Relaxed structures: Fd-3m Si(100) on I-42d AgInTe2(110)

8 cells of Si(100) on 2 of AgInTe2(110), with [01-1] along [1-11]; the film is strained by +3.6% and −4.6% in the plane and +0.6% along its normal. The learned potential PET-MAD placed the film on the substrate, for up to three pairs of terminations. DFT then relaxed up to 6 Å on each side of the interface, with the rest of the substrate held and the rest of the film rigid, and the same atoms of each slab alone.

The interface (Ag20H16In20Si136Te40), relaxed in r2SCAN+rVV10:
232
Lattice="7.8335 0 0 2.9415 14.8837 0 0 0 60.48" pbc="T T F"
Te 6.586 6.55 7.019
Te 4.14 13.991 7.019
Te 3.864 2.847 7.52
Te 9.252 10.289 7.52
In 6.213 4.16 8.218
In 3.767 11.602 8.218
Ag 3.363 0.159 8.27
Ag 8.751 7.601 8.27
Ag 5.668 7.149 9.54
Ag 3.222 14.591 9.54
Te 7.849 2.611 9.848
In 2.587 3.719 9.842
Te 5.403 10.053 9.848
In 7.974 11.161 9.842
Te 2.865 6.512 9.852
Te 8.252 13.954 9.852
In 3.917 0 12.094
Te 3.99 2.807 12.113
Ag 6.611 3.721 12.094
Te 6.661 6.496 12.074
In 1.471 7.442 12.094
Te 9.378 10.248 12.113
Ag 4.165 11.163 12.094
Te 4.215 13.938 12.074
In 0 0 14.391
Te 7.907 2.807 14.371
Ag 2.694 3.721 14.391
Te 2.744 6.496 14.41
In 5.388 7.442 14.391
Te 5.461 10.248 14.371
Ag 8.081 11.163 14.391
Te 8.132 13.938 14.41
Ag 3.917 0 16.687
Te 3.967 2.775 16.668
In 6.611 3.721 16.687
Te 6.684 6.527 16.707
Ag 1.471 7.442 16.687
Te 9.355 10.217 16.668
In 4.165 11.163 16.687
Te 4.238 13.969 16.707
Ag 0 0 18.984
Te 7.884 2.775 19.004
In 2.694 3.721 18.984
Te 2.767 6.527 18.965
Ag 5.388 7.442 18.984
Te 5.438 10.217 19.004
In 8.081 11.163 18.984
Te 8.155 13.969 18.965
In 3.917 0 21.281
Te 3.99 2.807 21.301
Ag 6.611 3.721 21.281
Te 6.661 6.496 21.261
In 1.471 7.442 21.281
Te 9.378 10.248 21.301
Ag 4.165 11.163 21.281
Te 4.215 13.938 21.261
In 0 0 23.578
Te 7.907 2.807 23.558
Ag 2.694 3.721 23.578
Te 2.744 6.496 23.597
In 5.388 7.442 23.578
Te 5.461 10.248 23.558
Ag 8.081 11.163 23.578
Te 8.132 13.938 23.597
Te 7.27 6.409 25.403
In 3.783 11.143 25.672
Ag 3.84 0.096 25.764
Te 4.155 2.827 25.774
Te 4.196 13.907 25.842
In 6.772 3.727 25.936
Te 9.036 10.095 25.962
Ag 1.936 7.448 26.594
Te 0.741 2.797 27.998
Te 4.991 10.098 28.003
Te 4.039 6.448 28.081
Ag 7.262 6.871 28.056
Te 7.816 13.887 28.113
Ag 10.6 14.16 28.122
In 7.73 11.066 28.339
In 3.5 3.684 28.357
Si 7.875 7.37 30.316
Si 4.308 2.35 30.437
Si 4.038 9.747 30.428
Si 3.443 14.703 30.371
Si 8.248 2.216 30.517
Si 3.967 7.326 30.493
Si 7.902 9.77 30.542
Si 7.402 14.798 30.495
Si 6.268 2.944 31.628
Si 1.971 6.797 31.62
Si 9.86 10.401 31.636
Si 5.404 14.227 31.635
Si 2.361 2.893 31.706
Si 5.995 6.827 31.658
Si 5.92 10.36 31.72
Si 9.4 14.274 31.715
Si 2.199 4.873 32.969
Si 6.13 4.879 32.962
Si 5.658 12.317 32.983
Si 9.584 12.319 32.989
Si 2.039 8.583 33.127
Si 2.437 1.101 33.177
Si 6.342 1.177 33.177
Si 5.909 8.569 33.196
Si 4.171 4.872 34.351
Si 8.083 4.866 34.359
Si 7.895 8.598 34.443
Si 3.701 12.313 34.369
Si 7.616 12.305 34.363
Si 0.478 1.147 34.459
Si 4.395 1.155 34.468
Si 3.952 8.588 34.47
Si 4.3 3.01 35.816
Si 8.217 3.01 35.816
Si 4.056 6.731 35.816
Si 7.973 6.731 35.816
Si 3.813 10.452 35.816
Si 7.729 10.452 35.816
Si 3.569 14.173 35.816
Si 7.486 14.173 35.816
Si 2.342 3.01 37.147
Si 6.258 3.01 37.147
Si 2.098 6.731 37.147
Si 6.014 6.731 37.147
Si 5.771 10.452 37.147
Si 9.687 10.452 37.147
Si 5.527 14.173 37.147
Si 9.444 14.173 37.147
Si 2.464 1.149 38.549
Si 6.381 1.149 38.549
Si 2.22 4.87 38.549
Si 6.137 4.87 38.549
Si 1.976 8.591 38.549
Si 5.893 8.591 38.549
Si 5.649 12.312 38.549
Si 9.566 12.312 38.549
Si 0.505 1.15 39.879
Si 4.422 1.15 39.879
Si 4.178 4.871 39.879
Si 8.095 4.871 39.879
Si 3.934 8.592 39.879
Si 7.851 8.592 39.879
Si 3.69 12.312 39.879
Si 7.607 12.312 39.879
Si 4.3 3.01 41.282
Si 8.217 3.01 41.282
Si 4.056 6.731 41.282
Si 7.973 6.731 41.282
Si 3.813 10.452 41.282
Si 7.729 10.452 41.282
Si 3.569 14.173 41.282
Si 7.486 14.173 41.282
Si 2.342 3.01 42.612
Si 6.258 3.01 42.612
Si 2.098 6.731 42.612
Si 6.014 6.731 42.612
Si 5.771 10.452 42.612
Si 9.687 10.452 42.612
Si 5.527 14.173 42.612
Si 9.444 14.173 42.612
Si 2.464 1.149 44.014
Si 6.381 1.149 44.014
Si 2.22 4.87 44.014
Si 6.137 4.87 44.014
Si 1.976 8.591 44.014
Si 5.893 8.591 44.014
Si 5.649 12.312 44.014
Si 9.566 12.312 44.014
Si 0.505 1.15 45.345
Si 4.422 1.15 45.345
Si 4.178 4.871 45.345
Si 8.095 4.871 45.345
Si 3.934 8.592 45.345
Si 7.851 8.592 45.345
Si 3.69 12.312 45.345
Si 7.607 12.312 45.345
Si 4.3 3.01 46.747
Si 8.217 3.01 46.747
Si 4.056 6.731 46.747
Si 7.973 6.731 46.747
Si 3.813 10.452 46.747
Si 7.729 10.452 46.747
Si 3.569 14.173 46.747
Si 7.486 14.173 46.747
Si 2.342 3.01 48.074
Si 6.259 3.01 48.074
Si 2.098 6.731 48.074
Si 6.015 6.731 48.074
Si 5.771 10.452 48.074
Si 9.688 10.452 48.074
Si 5.527 14.173 48.074
Si 9.444 14.173 48.074
Si 2.486 1.152 49.474
Si 6.403 1.152 49.474
Si 2.242 4.873 49.474
Si 6.159 4.873 49.474
Si 1.998 8.594 49.474
Si 5.915 8.594 49.474
Si 5.671 12.315 49.474
Si 9.588 12.315 49.474
Si 0.532 1.155 50.8
Si 4.448 1.155 50.8
Si 4.205 4.876 50.8
Si 8.121 4.876 50.8
Si 3.961 8.597 50.8
Si 7.878 8.597 50.8
Si 3.717 12.318 50.8
Si 7.634 12.318 50.8
Si 4.016 2.995 52.139
Si 7.933 2.995 52.139
Si 3.772 6.716 52.139
Si 7.689 6.716 52.139
Si 3.529 10.437 52.139
Si 7.445 10.437 52.139
Si 3.285 14.158 52.139
Si 7.202 14.158 52.139
H 2.574 2.862 52.446
H 6.491 2.862 52.446
H 2.33 6.583 52.446
H 6.247 6.583 52.446
H 2.086 10.304 52.446
H 6.003 10.304 52.446
H 5.759 14.025 52.446
H 9.676 14.025 52.446
H 0.754 3.083 53.468
H 4.67 3.083 53.468
H 4.427 6.804 53.468
H 8.343 6.804 53.468
H 4.183 10.525 53.468
H 8.1 10.525 53.468
H 3.939 14.246 53.468
H 7.856 14.246 53.468

The strained slab of Fd-3m Si(100) alone (H16Si136), relaxed in r2SCAN+rVV10:
152
Lattice="7.8335 0 0 2.9415 14.8837 0 0 0 38.4" pbc="T T F"
Si 8.26 2.43 7.509
Si 7.911 7.294 7.51
Si 3.854 9.864 7.528
Si 7.425 14.743 7.529
Si 0.567 0.209 8.206
Si 4.341 2.082 8.215
Si 3.996 7.642 8.215
Si 7.771 9.515 8.207
Si 2.259 2.93 8.929
Si 6.078 6.794 8.929
Si 5.699 10.372 8.928
Si 5.581 14.235 8.929
Si 6.394 2.92 8.971
Si 1.943 6.804 8.972
Si 9.813 10.364 8.975
Si 9.3 14.244 8.975
Si 2.197 4.862 10.28
Si 6.14 4.862 10.28
Si 5.641 12.304 10.281
Si 9.557 12.304 10.284
Si 2.455 1.14 10.476
Si 6.374 1.141 10.506
Si 1.966 8.584 10.506
Si 5.885 8.584 10.476
Si 4.169 4.862 11.662
Si 8.085 4.862 11.685
Si 3.681 12.312 11.675
Si 7.601 12.296 11.675
Si 4.411 1.131 11.79
Si 0.501 1.152 11.792
Si 3.929 8.594 11.79
Si 7.839 8.572 11.792
Si 4.292 3.002 13.14
Si 8.209 3.002 13.14
Si 4.048 6.723 13.14
Si 7.965 6.723 13.14
Si 3.805 10.444 13.14
Si 7.721 10.444 13.14
Si 3.561 14.165 13.14
Si 7.477 14.165 13.14
Si 2.333 3.002 14.47
Si 6.25 3.002 14.47
Si 2.09 6.723 14.47
Si 6.006 6.723 14.47
Si 5.762 10.444 14.47
Si 9.679 10.444 14.47
Si 5.519 14.165 14.47
Si 9.435 14.165 14.47
Si 2.456 1.141 15.872
Si 6.372 1.141 15.872
Si 2.212 4.862 15.872
Si 6.129 4.862 15.872
Si 1.968 8.583 15.872
Si 5.885 8.583 15.872
Si 5.641 12.304 15.872
Si 9.558 12.304 15.872
Si 0.497 1.142 17.203
Si 4.414 1.142 17.203
Si 4.17 4.862 17.203
Si 8.087 4.862 17.203
Si 3.926 8.584 17.203
Si 7.843 8.584 17.203
Si 3.682 12.304 17.203
Si 7.599 12.304 17.203
Si 4.292 3.002 18.605
Si 8.209 3.002 18.605
Si 4.048 6.723 18.605
Si 7.965 6.723 18.605
Si 3.805 10.444 18.605
Si 7.721 10.444 18.605
Si 3.561 14.165 18.605
Si 7.477 14.165 18.605
Si 2.333 3.002 19.935
Si 6.25 3.002 19.935
Si 2.09 6.723 19.935
Si 6.006 6.723 19.935
Si 5.762 10.444 19.935
Si 9.679 10.444 19.935
Si 5.519 14.165 19.935
Si 9.435 14.165 19.935
Si 2.456 1.141 21.338
Si 6.372 1.141 21.338
Si 2.212 4.862 21.338
Si 6.129 4.862 21.338
Si 1.968 8.583 21.338
Si 5.885 8.583 21.338
Si 5.641 12.304 21.338
Si 9.558 12.304 21.338
Si 0.497 1.142 22.668
Si 4.414 1.142 22.668
Si 4.17 4.862 22.668
Si 8.087 4.862 22.668
Si 3.926 8.584 22.668
Si 7.843 8.584 22.668
Si 3.682 12.304 22.668
Si 7.599 12.304 22.668
Si 4.292 3.002 24.07
Si 8.209 3.002 24.07
Si 4.048 6.723 24.07
Si 7.965 6.723 24.07
Si 3.805 10.444 24.07
Si 7.721 10.444 24.07
Si 3.561 14.165 24.07
Si 7.477 14.165 24.07
Si 2.334 3.002 25.397
Si 6.25 3.002 25.397
Si 2.09 6.723 25.397
Si 6.007 6.723 25.397
Si 5.763 10.444 25.397
Si 9.68 10.444 25.397
Si 5.519 14.165 25.397
Si 9.436 14.165 25.397
Si 2.478 1.144 26.797
Si 6.394 1.144 26.797
Si 2.234 4.865 26.797
Si 6.151 4.865 26.797
Si 1.99 8.586 26.797
Si 5.907 8.586 26.797
Si 5.663 12.307 26.797
Si 9.58 12.307 26.797
Si 0.523 1.147 28.123
Si 4.44 1.147 28.123
Si 4.196 4.868 28.123
Si 8.113 4.868 28.123
Si 3.953 8.589 28.123
Si 7.869 8.589 28.123
Si 3.709 12.31 28.123
Si 7.625 12.31 28.123
Si 4.008 2.987 29.462
Si 7.925 2.987 29.462
Si 3.764 6.708 29.462
Si 7.681 6.708 29.462
Si 3.52 10.429 29.462
Si 7.437 10.429 29.462
Si 3.277 14.15 29.462
Si 7.193 14.15 29.462
H 2.566 2.854 29.769
H 6.482 2.854 29.769
H 2.322 6.575 29.769
H 6.239 6.575 29.769
H 2.078 10.296 29.769
H 5.995 10.296 29.769
H 5.751 14.017 29.769
H 9.668 14.017 29.769
H 0.746 3.075 30.791
H 4.662 3.075 30.791
H 4.418 6.796 30.791
H 8.335 6.796 30.791
H 4.175 10.517 30.791
H 8.091 10.517 30.791
H 3.931 14.238 30.791
H 7.848 14.238 30.791
